Relaxed structures from a DFT study of Ag on Co's site at the basal ⟨a⟩ edge dislocation in Co (P63/mmc)

They can include metastable forms and reference structures, such as a clean host or a free molecule. Learned potentials proposed many of the starting structures, and made any amorphous part.

The defect in the dipole's cell (AgCo743, net moment 1232.9 μB), relaxed in RPBE with the first 506 atoms held:
744
Lattice="39.1538 0 0 0.0682 24.4975 2.1788 0 0 8.7151" pbc="T T T"
Co 9.427 5.296 0.511
Co 12.111 5.293 0.528
Co 4.012 5.225 0.642
Co 6.728 5.303 0.561
Co 14.832 5.261 0.603
Co 38.115 0.956 0.746
Co 1.569 1.085 0.725
Co 17.309 1.12 0.718
Co 4.181 1.202 0.7
Co 14.694 1.227 0.691
Co 6.795 1.272 0.68
Co 9.428 1.291 0.673
Co 12.07 1.279 0.676
Co 25.227 4.828 0.71
Co 27.77 4.785 0.712
Co 30.311 4.782 0.713
Co 32.853 4.818 0.712
Co 22.678 4.904 0.705
Co 35.397 4.888 0.71
Co 20.113 5.01 0.694
Co 37.952 4.985 0.704
Co 1.378 5.101 0.686
Co 17.511 5.135 0.667
Co 35.516 0.841 0.763
Co 5.88 9.446 0.857
Co 10.704 9.447 0.927
Co 8.297 9.457 0.914
Co 13.114 9.45 0.887
Co 8.098 3.301 1.234
Co 10.758 3.294 1.22
Co 2.815 3.167 1.345
Co 16.056 3.208 1.316
Co 5.452 3.277 1.287
Co 13.414 3.287 1.257
Co 34.178 2.823 1.438
Co 36.756 2.914 1.421
Co 0.197 3.033 1.391
Co 18.688 3.068 1.37
Co 26.546 6.84 1.409
Co 29.05 6.818 1.407
Co 31.555 6.834 1.409
Co 24.046 6.899 1.417
Co 34.058 6.886 1.416
Co 21.556 6.989 1.432
Co 36.555 6.968 1.428
Co 39.034 7.077 1.449
Co 33.972 10.98 1.388
Co 36.426 11.074 1.426
Co 36.335 15.195 1.408
Co 19.091 7.109 1.463
Co 2.326 7.209 1.496
Co 16.668 7.256 1.538
Co 19.27 11.233 1.478
Co 38.873 11.199 1.466
Co 2.159 11.333 1.507
Co 16.831 11.371 1.524
Co 38.774 15.333 1.453
Co 2.073 15.455 1.482
Co 4.541 15.55 1.504
Co 16.923 15.485 1.489
Co 7.018 15.61 1.521
Co 9.498 15.634 1.53
Co 11.977 15.621 1.527
Co 14.454 15.571 1.511
Co 4.726 7.351 1.606
Co 4.603 11.448 1.552
Co 7.053 11.51 1.598
Co 9.497 11.519 1.625
Co 11.937 11.513 1.614
Co 14.385 11.471 1.573
Co 7.105 7.394 1.748
Co 14.284 7.38 1.679
Co 9.499 7.357 1.81
Co 11.901 7.366 1.789
Co 8.084 5.301 2.708
Co 10.768 5.293 2.689
Co 13.466 5.29 2.739
Co 2.685 5.163 2.847
Co 16.184 5.202 2.819
Co 5.364 5.279 2.782
Co 24.104 8.946 2.848
Co 26.58 8.887 2.831
Co 29.059 8.865 2.824
Co 31.539 8.88 2.83
Co 34.017 8.931 2.846
Co 36.408 13.135 2.837
Co 36.248 17.255 2.838
Co 36.815 0.895 2.934
Co 0.264 1.021 2.915
Co 2.875 1.147 2.892
Co 5.487 1.244 2.867
Co 16.001 1.18 2.883
Co 8.109 1.286 2.854
Co 10.75 1.288 2.852
Co 13.384 1.26 2.861
Co 26.499 4.802 2.89
Co 29.041 4.779 2.891
Co 31.582 4.795 2.891
Co 34.124 4.849 2.89
Co 23.953 4.862 2.887
Co 36.673 4.933 2.886
Co 0.084 5.042 2.875
Co 21.398 4.954 2.88
Co 18.818 5.07 2.862
Co 21.639 9.041 2.872
Co 36.488 9.019 2.867
Co 38.945 9.135 2.894
Co 19.189 9.169 2.905
Co 2.234 9.27 2.934
Co 38.848 13.268 2.879
Co 2.138 13.397 2.919
Co 16.854 13.429 2.932
Co 38.682 17.392 2.898
Co 2 17.507 2.923
Co 4.494 17.596 2.936
Co 14.507 17.618 2.94
Co 6.996 17.656 2.944
Co 9.501 17.681 2.947
Co 12.005 17.668 2.946
Co 1.774 21.559 2.94
Co 4.356 21.657 2.92
Co 6.929 21.723 2.91
Co 12.077 21.736 2.91
Co 14.652 21.68 2.919
Co 9.502 21.751 2.907
Co 16.754 9.315 2.956
Co 4.665 9.403 2.997
Co 14.325 9.43 3.032
Co 4.591 13.5 2.958
Co 14.402 13.522 2.971
Co 7.047 13.562 2.987
Co 9.499 13.581 2.998
Co 11.949 13.57 2.994
Co 38.328 21.434 2.974
Co 9.501 9.449 3.107
Co 7.091 9.462 3.068
Co 11.908 9.45 3.091
Co 6.774 3.299 3.437
Co 9.428 3.297 3.399
Co 12.088 3.293 3.412
Co 1.503 3.099 3.549
Co 17.375 3.14 3.523
Co 4.133 3.23 3.496
Co 14.736 3.26 3.465
Co 32.892 2.789 3.622
Co 35.466 2.864 3.609
Co 19.995 3.001 3.57
Co 38.051 2.971 3.586
Co 27.798 6.824 3.586
Co 30.302 6.821 3.586
Co 22.799 6.94 3.602
Co 25.295 6.865 3.591
Co 32.807 6.855 3.591
Co 35.308 6.923 3.6
Co 20.319 7.046 3.622
Co 37.798 7.02 3.615
Co 1.109 7.141 3.646
Co 32.744 10.949 3.552
Co 35.2 11.022 3.585
Co 37.65 11.134 3.625
Co 37.553 15.265 3.612
Co 0.845 15.397 3.647
Co 3.142 19.59 3.646
Co 15.861 19.616 3.647
Co 5.689 19.667 3.643
Co 8.231 19.712 3.642
Co 10.772 19.718 3.642
Co 13.314 19.685 3.644
Co 36.955 23.383 3.635
Co 0.411 23.512 3.613
Co 3.012 23.633 3.595
Co 5.606 23.722 3.579
Co 13.402 23.739 3.573
Co 15.998 23.662 3.589
Co 8.2 23.768 3.565
Co 10.802 23.773 3.561
Co 17.873 7.18 3.671
Co 3.531 7.281 3.721
Co 0.939 11.266 3.665
Co 18.051 11.304 3.68
Co 3.38 11.396 3.708
Co 15.61 11.429 3.727
Co 3.305 15.506 3.672
Co 15.69 15.533 3.68
Co 5.779 15.585 3.692
Co 8.258 15.627 3.706
Co 10.738 15.632 3.709
Co 13.216 15.601 3.699
Co 37.147 19.369 3.677
Co 0.583 19.487 3.654
Co 15.473 7.331 3.782
Co 5.828 11.487 3.755
Co 8.277 11.519 3.794
Co 10.717 11.517 3.803
Co 13.16 11.499 3.775
Co 5.916 7.396 3.861
Co 13.095 7.382 3.925
Co 8.299 7.373 3.97
Co 10.701 7.354 3.988
Co 6.728 5.302 4.919
Co 9.427 5.296 4.868
Co 12.111 5.294 4.886
Co 14.694 1.227 5.049
Co 6.795 1.272 5.037
Co 9.428 1.291 5.031
Co 12.07 1.279 5.034
Co 1.378 5.101 5.043
Co 17.511 5.135 5.024
Co 4.011 5.226 4.999
Co 14.831 5.261 4.96
Co 25.342 8.911 5.017
Co 27.82 8.871 5.004
Co 30.299 8.868 5.004
Co 32.779 8.901 5.016
Co 22.87 8.989 5.038
Co 35.254 8.971 5.035
Co 35.186 13.076 4.993
Co 37.628 13.2 5.037
Co 35.516 0.841 5.121
Co 38.115 0.956 5.104
Co 1.569 1.085 5.083
Co 17.309 1.12 5.075
Co 4.181 1.202 5.058
Co 25.227 4.828 5.067
Co 27.77 4.785 5.07
Co 30.311 4.782 5.07
Co 32.853 4.818 5.07
Co 22.678 4.904 5.063
Co 35.397 4.888 5.068
Co 20.113 5.01 5.052
Co 37.952 4.985 5.061
Co 20.412 9.102 5.065
Co 37.719 9.074 5.058
Co 1.014 9.201 5.09
Co 17.97 9.241 5.106
Co 3.45 9.34 5.14
Co 0.915 13.334 5.078
Co 18.077 13.368 5.088
Co 3.363 13.453 5.117
Co 15.628 13.481 5.131
Co 37.459 17.326 5.054
Co 0.76 17.452 5.092
Co 3.245 17.555 5.109
Co 5.744 17.63 5.119
Co 13.257 17.647 5.123
Co 15.755 17.58 5.113
Co 8.248 17.673 5.125
Co 10.753 17.679 5.126
Co 0.477 21.499 5.134
Co 3.067 21.612 5.108
Co 15.941 21.639 5.106
Co 5.642 21.695 5.093
Co 8.215 21.742 5.087
Co 10.789 21.749 5.087
Co 13.364 21.713 5.092
Co 5.88 9.446 5.214
Co 15.539 9.382 5.171
Co 13.114 9.45 5.245
Co 5.819 13.536 5.153
Co 8.274 13.576 5.174
Co 10.724 13.579 5.176
Co 13.175 13.552 5.164
Co 37.018 21.367 5.176
Co 10.704 9.447 5.285
Co 8.297 9.457 5.272
Co 5.452 3.278 5.645
Co 8.099 3.301 5.591
Co 10.759 3.294 5.577
Co 13.414 3.287 5.615
Co 0.197 3.033 5.748
Co 18.688 3.068 5.727
Co 2.815 3.167 5.703
Co 16.056 3.208 5.674
Co 33.972 10.98 5.746
Co 6.902 23.75 5.75
Co 9.5 23.775 5.739
Co 12.103 23.761 5.744
Co 34.178 2.823 5.795
Co 36.756 2.914 5.778
Co 26.546 6.84 5.767
Co 29.05 6.818 5.765
Co 31.555 6.834 5.767
Co 24.046 6.899 5.774
Co 34.058 6.886 5.774
Co 21.556 6.989 5.789
Co 36.555 6.968 5.786
Co 19.091 7.109 5.82
Co 39.034 7.077 5.806
Co 36.426 11.074 5.784
Co 19.27 11.233 5.835
Co 38.873 11.199 5.823
Co 36.335 15.195 5.766
Co 38.774 15.333 5.81
Co 2.073 15.455 5.839
Co 16.923 15.485 5.847
Co 38.447 19.429 5.842
Co 1.865 19.542 5.828
Co 4.416 19.633 5.823
Co 6.96 19.694 5.821
Co 9.501 19.72 5.82
Co 12.043 19.706 5.822
Co 14.587 19.655 5.824
Co 35.649 23.324 5.827
Co 38.261 23.447 5.803
Co 1.712 23.575 5.783
Co 17.298 23.608 5.777
Co 4.309 23.683 5.766
Co 14.7 23.706 5.76
Co 2.326 7.209 5.854
Co 16.668 7.256 5.895
Co 2.159 11.333 5.865
Co 4.603 11.448 5.91
Co 16.831 11.371 5.882
Co 14.385 11.471 5.93
Co 4.541 15.55 5.861
Co 7.018 15.61 5.879
Co 9.498 15.634 5.888
Co 11.977 15.621 5.884
Co 14.454 15.571 5.869
Co 4.726 7.352 5.964
Co 14.284 7.38 6.036
Co 7.053 11.51 5.956
Co 9.497 11.519 5.982
Co 11.937 11.513 5.972
Co 7.105 7.393 6.106
Co 11.901 7.366 6.147
Co 9.498 7.357 6.167
Co 10.768 5.293 7.047
Co 5.364 5.28 7.14
Co 8.084 5.301 7.065
Co 13.467 5.29 7.097
Co 2.875 1.147 7.249
Co 5.487 1.244 7.225
Co 16.001 1.18 7.24
Co 8.109 1.286 7.211
Co 10.75 1.288 7.21
Co 13.385 1.26 7.218
Co 26.499 4.802 7.247
Co 29.041 4.779 7.249
Co 31.582 4.795 7.249
Co 34.124 4.849 7.248
Co 23.953 4.862 7.244
Co 36.673 4.933 7.244
Co 0.084 5.042 7.233
Co 21.398 4.954 7.237
Co 18.818 5.07 7.22
Co 2.685 5.163 7.205
Co 16.184 5.202 7.176
Co 24.104 8.946 7.205
Co 26.58 8.887 7.188
Co 29.059 8.865 7.181
Co 31.539 8.88 7.188
Co 34.017 8.931 7.204
Co 21.639 9.041 7.229
Co 36.488 9.019 7.225
Co 36.408 13.135 7.194
Co 38.848 13.268 7.237
Co 36.248 17.255 7.195
Co 36.815 0.895 7.292
Co 0.264 1.021 7.273
Co 38.945 9.135 7.252
Co 19.189 9.169 7.262
Co 2.234 9.27 7.291
Co 16.754 9.314 7.314
Co 2.138 13.397 7.276
Co 16.854 13.429 7.289
Co 4.591 13.5 7.315
Co 14.402 13.522 7.328
Co 7.047 13.562 7.345
Co 38.682 17.392 7.256
Co 2 17.507 7.28
Co 4.494 17.596 7.293
Co 14.507 17.618 7.297
Co 6.996 17.656 7.302
Co 9.501 17.681 7.305
Co 12.005 17.668 7.304
Co 38.328 21.434 7.332
Co 1.774 21.558 7.298
Co 4.356 21.658 7.278
Co 6.929 21.723 7.268
Co 12.077 21.736 7.267
Co 14.652 21.68 7.276
Co 9.502 21.751 7.265
Co 4.665 9.403 7.354
Co 14.325 9.43 7.389
Co 7.091 9.461 7.426
Co 11.908 9.45 7.449
Co 9.499 13.581 7.356
Co 11.949 13.57 7.351
Co 9.501 9.449 7.464
Co 6.773 3.299 7.794
Co 9.428 3.296 7.756
Co 12.088 3.293 7.769
Co 14.736 3.26 7.823
Co 19.995 3.001 7.927
Co 38.051 2.971 7.944
Co 1.503 3.099 7.906
Co 17.375 3.14 7.881
Co 4.133 3.23 7.853
Co 27.798 6.824 7.944
Co 30.302 6.821 7.944
Co 25.295 6.865 7.948
Co 32.807 6.855 7.948
Co 32.744 10.949 7.909
Co 35.2 11.022 7.943
Co 5.605 23.722 7.937
Co 13.402 23.739 7.93
Co 15.998 23.662 7.947
Co 8.2 23.768 7.922
Co 10.802 23.773 7.919
Co 32.892 2.789 7.979
Co 35.466 2.864 7.967
Co 22.799 6.94 7.959
Co 35.308 6.923 7.958
Co 20.319 7.046 7.98
Co 37.798 7.02 7.973
Co 1.109 7.141 8.003
Co 17.873 7.18 8.028
Co 37.65 11.134 7.982
Co 0.939 11.266 8.022
Co 18.051 11.304 8.037
Co 37.553 15.265 7.969
Co 0.845 15.397 8.005
Co 3.305 15.506 8.03
Co 15.69 15.532 8.037
Co 5.779 15.585 8.049
Co 37.147 19.368 8.035
Co 0.583 19.487 8.012
Co 3.142 19.59 8.003
Co 15.861 19.616 8.005
Co 5.689 19.667 8
Co 8.231 19.712 7.999
Co 10.772 19.718 8
Co 13.314 19.685 8.001
Co 36.955 23.383 7.993
Co 0.411 23.512 7.971
Co 3.012 23.633 7.953
Co 3.531 7.281 8.078
Co 15.473 7.33 8.139
Co 3.38 11.396 8.066
Co 15.61 11.429 8.085
Co 5.828 11.487 8.112
Co 13.16 11.5 8.132
Co 8.258 15.627 8.063
Co 10.738 15.632 8.067
Co 13.216 15.601 8.056
Co 5.916 7.397 8.218
Co 8.276 11.519 8.152
Co 10.717 11.517 8.16
Co 8.298 7.372 8.327
Co 10.701 7.354 8.346
Co 13.095 7.382 8.282
Co 35.186 13.076 9.35
Co 25.342 8.911 9.374
Co 27.82 8.871 9.362
Co 30.299 8.868 9.361
Co 32.779 8.901 9.373
Co 22.87 8.989 9.395
Co 35.254 8.971 9.392
Co 20.412 9.102 9.423
Co 37.719 9.074 9.416
Co 1.014 9.201 9.448
Co 37.628 13.2 9.395
Co 0.915 13.334 9.435
Co 18.077 13.368 9.446
Co 37.459 17.326 9.411
Co 0.76 17.452 9.449
Co 5.642 21.695 9.45
Co 8.215 21.742 9.444
Co 10.789 21.749 9.444
Co 13.364 21.713 9.449
Co 17.97 9.241 9.464
Co 3.45 9.34 9.498
Co 15.539 9.382 9.529
Co 3.363 13.453 9.475
Co 5.819 13.536 9.511
Co 15.628 13.481 9.489
Co 8.274 13.576 9.531
Co 10.724 13.579 9.534
Co 13.175 13.551 9.521
Co 3.245 17.555 9.466
Co 5.744 17.63 9.477
Co 13.257 17.647 9.48
Co 15.755 17.58 9.471
Co 8.248 17.673 9.482
Co 10.753 17.679 9.484
Co 37.018 21.367 9.533
Co 0.477 21.499 9.492
Co 3.066 21.612 9.465
Co 15.941 21.639 9.463
Co 1.712 23.575 10.14
Co 17.298 23.608 10.134
Co 4.309 23.683 10.124
Co 6.902 23.75 10.108
Co 14.7 23.706 10.117
Co 9.5 23.776 10.097
Co 12.103 23.761 10.102
Co 38.447 19.429 10.2
Co 1.865 19.542 10.185
Co 4.416 19.632 10.18
Co 6.96 19.694 10.178
Co 9.501 19.72 10.178
Co 12.043 19.706 10.179
Co 14.587 19.655 10.181
Co 35.649 23.324 10.184
Co 38.261 23.447 10.16
Co 19.919 0.993 0.738
Co 27.726 0.729 0.787
Co 30.332 0.733 0.789
Co 25.122 0.774 0.772
Co 32.926 0.766 0.778
Co 22.522 0.874 0.756
Co 33.907 15.072 1.344
Co 29.031 2.748 1.446
Co 23.88 2.839 1.429
Co 26.456 2.77 1.442
Co 31.606 2.768 1.445
Co 21.293 2.943 1.407
Co 26.615 10.928 1.364
Co 29.067 10.911 1.358
Co 31.518 10.928 1.365
Co 24.16 10.991 1.395
Co 21.71 11.101 1.437
Co 24.252 15.1 1.357
Co 21.818 15.227 1.421
Co 19.379 15.365 1.46
Co 26.715 16.951 2.582
Co 31.48 17.104 2.594
Co 29.085 17.157 2.56
Co 29.078 12.963 2.731
Co 33.857 17.122 2.718
Co 24.338 17.16 2.745
Co 24.173 13.035 2.797
Co 26.632 12.967 2.755
Co 31.516 12.98 2.751
Co 33.964 13.029 2.792
Co 21.736 13.167 2.846
Co 23.827 0.823 2.946
Co 34.221 0.798 2.949
Co 21.224 0.927 2.928
Co 18.614 1.058 2.907
Co 19.299 13.302 2.888
Co 21.922 17.288 2.853
Co 19.479 17.423 2.902
Co 17.001 17.533 2.926
Co 17.226 21.59 2.933
Co 26.423 0.745 2.961
Co 29.027 0.731 2.972
Co 31.629 0.743 2.964
Co 22.416 21.347 2.998
Co 25.017 21.297 3.037
Co 35.707 21.302 3.02
Co 19.814 21.473 2.957
Co 30.441 21.205 3.118
Co 33.075 21.211 3.074
Co 27.813 21.26 3.102
Co 30.282 15.041 3.441
Co 27.842 10.915 3.54
Co 30.293 10.915 3.539
Co 25.458 15.004 3.494
Co 27.885 15.006 3.451
Co 32.695 15.039 3.488
Co 25.17 2.8 3.616
Co 27.743 2.755 3.624
Co 30.319 2.754 3.625
Co 22.589 2.888 3.598
Co 22.933 11.04 3.594
Co 25.387 10.955 3.558
Co 20.489 11.166 3.636
Co 35.121 15.128 3.558
Co 23.039 15.164 3.569
Co 20.602 15.299 3.621
Co 21.197 23.423 3.625
Co 18.594 23.549 3.606
Co 18.154 15.428 3.654
Co 34.504 19.246 3.73
Co 23.55 19.279 3.688
Co 20.976 19.402 3.667
Co 18.407 19.517 3.651
Co 26.445 23.226 3.661
Co 29.106 23.217 3.681
Co 31.736 23.226 3.677
Co 23.805 23.306 3.653
Co 34.347 23.278 3.66
Ag 26.349 19.183 3.767
Co 29.162 19.21 3.847
Co 31.796 19.191 3.808
Co 30.292 17.127 4.743
Co 27.898 17.092 4.759
Co 32.673 17.095 4.827
Co 27.853 12.961 4.923
Co 30.293 12.972 4.915
Co 32.739 12.997 4.949
Co 25.486 16.991 4.869
Co 25.404 12.993 4.96
Co 22.954 13.094 4.998
Co 20.517 13.234 5.046
Co 23.122 17.224 4.989
Co 35.049 17.183 4.965
Co 27.723 0.728 5.149
Co 30.33 0.729 5.148
Co 25.127 0.774 5.133
Co 32.926 0.764 5.136
Co 22.524 0.868 5.113
Co 19.919 0.991 5.096
Co 20.702 17.359 5.061
Co 18.241 17.481 5.094
Co 18.52 21.533 5.122
Co 34.391 21.245 5.226
Co 23.763 21.256 5.219
Co 21.123 21.405 5.156
Co 29.1 21.203 5.314
Co 31.753 21.199 5.279
Co 26.424 21.255 5.34
Co 29.083 15.035 5.615
Co 31.487 15.032 5.639
Co 26.615 10.93 5.726
Co 29.069 10.911 5.717
Co 31.518 10.927 5.722
Co 26.675 15.015 5.656
Co 24.238 15.068 5.718
Co 33.908 15.071 5.702
Co 29.031 2.748 5.803
Co 23.881 2.839 5.786
Co 26.456 2.773 5.8
Co 31.606 2.767 5.802
Co 21.294 2.942 5.764
Co 24.158 10.992 5.754
Co 21.709 11.099 5.794
Co 21.818 15.229 5.776
Co 19.378 15.366 5.818
Co 19.69 19.461 5.835
Co 17.131 19.569 5.827
Co 33.042 23.243 5.848
Co 25.123 23.252 5.838
Co 22.512 23.353 5.812
Co 19.898 23.484 5.792
Co 22.281 19.338 5.858
Co 35.837 19.306 5.877
Co 27.776 23.213 5.852
Co 30.419 23.216 5.857
Co 24.956 19.184 6.003
Co 30.462 19.196 6.015
Co 33.149 19.204 5.95
Co 27.814 19.196 6.063
Co 29.093 17.122 6.915
Co 26.69 17.124 6.952
Co 31.484 17.108 6.952
Co 26.628 12.975 7.12
Co 29.073 12.97 7.093
Co 31.514 12.98 7.108
Co 33.964 13.029 7.15
Co 24.305 17.106 7.11
Co 33.859 17.119 7.076
Co 24.179 13.039 7.162
Co 21.736 13.162 7.201
Co 19.298 13.301 7.246
Co 21.915 17.29 7.213
Co 26.424 0.747 7.319
Co 29.029 0.723 7.329
Co 31.63 0.742 7.32
Co 23.822 0.819 7.301
Co 34.222 0.798 7.306
Co 21.22 0.929 7.282
Co 18.613 1.059 7.264
Co 19.475 17.422 7.26
Co 17 17.533 7.284
Co 19.816 21.471 7.314
Co 17.227 21.59 7.29
Co 25.078 21.216 7.449
Co 33.075 21.21 7.432
Co 22.432 21.335 7.355
Co 35.707 21.302 7.378
Co 27.761 21.203 7.505
Co 30.429 21.201 7.474
Co 27.877 15.035 7.797
Co 30.282 15.037 7.803
Co 32.695 15.04 7.846
Co 27.842 10.915 7.895
Co 30.292 10.917 7.897
Co 25.387 10.954 7.914
Co 23.028 15.146 7.933
Co 25.462 15.051 7.856
Co 35.122 15.127 7.916
Co 25.169 2.8 7.973
Co 27.744 2.754 7.981
Co 30.319 2.753 7.982
Co 22.589 2.887 7.955
Co 22.933 11.042 7.953
Co 20.489 11.165 7.994
Co 20.599 15.297 7.978
Co 18.153 15.427 8.012
Co 20.98 19.402 8.02
Co 18.408 19.517 8.008
Co 26.445 23.219 8.027
Co 29.095 23.212 8.031
Co 31.733 23.221 8.032
Co 23.817 23.303 8
Co 34.346 23.277 8.017
Co 21.202 23.418 7.979
Co 18.595 23.549 7.963
Co 34.503 19.246 8.087
Co 23.598 19.261 8.058
Co 26.381 19.206 8.159
Co 29.117 19.196 8.192
Co 31.791 19.195 8.167
Co 27.889 17.121 9.087
Co 30.286 17.129 9.102
Co 25.515 17.129 9.203
Co 32.671 17.098 9.184
Co 25.398 12.996 9.314
Co 27.859 12.962 9.276
Co 30.294 12.975 9.275
Co 32.739 12.997 9.306
Co 23.123 17.21 9.348
Co 35.048 17.183 9.323
Co 22.956 13.1 9.362
Co 20.518 13.233 9.403
Co 20.703 17.36 9.42
Co 18.241 17.481 9.453
Co 21.112 21.411 9.51
Co 18.518 21.533 9.479
Co 31.759 21.203 9.635
Co 34.392 21.245 9.582
Co 23.721 21.292 9.554
Co 26.417 21.184 9.667
Co 29.119 21.209 9.656
Co 26.672 14.997 9.98
Co 29.078 15.046 9.977
Co 31.487 15.032 9.996
Co 24.856 19.246 10.208
Co 22.262 19.34 10.211
Co 35.837 19.306 10.235
Co 19.686 19.462 10.192
Co 17.131 19.569 10.184
Co 27.771 23.208 10.203
Co 30.42 23.216 10.214
Co 33.042 23.244 10.206
Co 25.124 23.255 10.185
Co 22.503 23.364 10.172
Co 19.896 23.487 10.15
Co 27.841 19.207 10.303
Co 33.151 19.206 10.306
Co 30.464 19.199 10.367
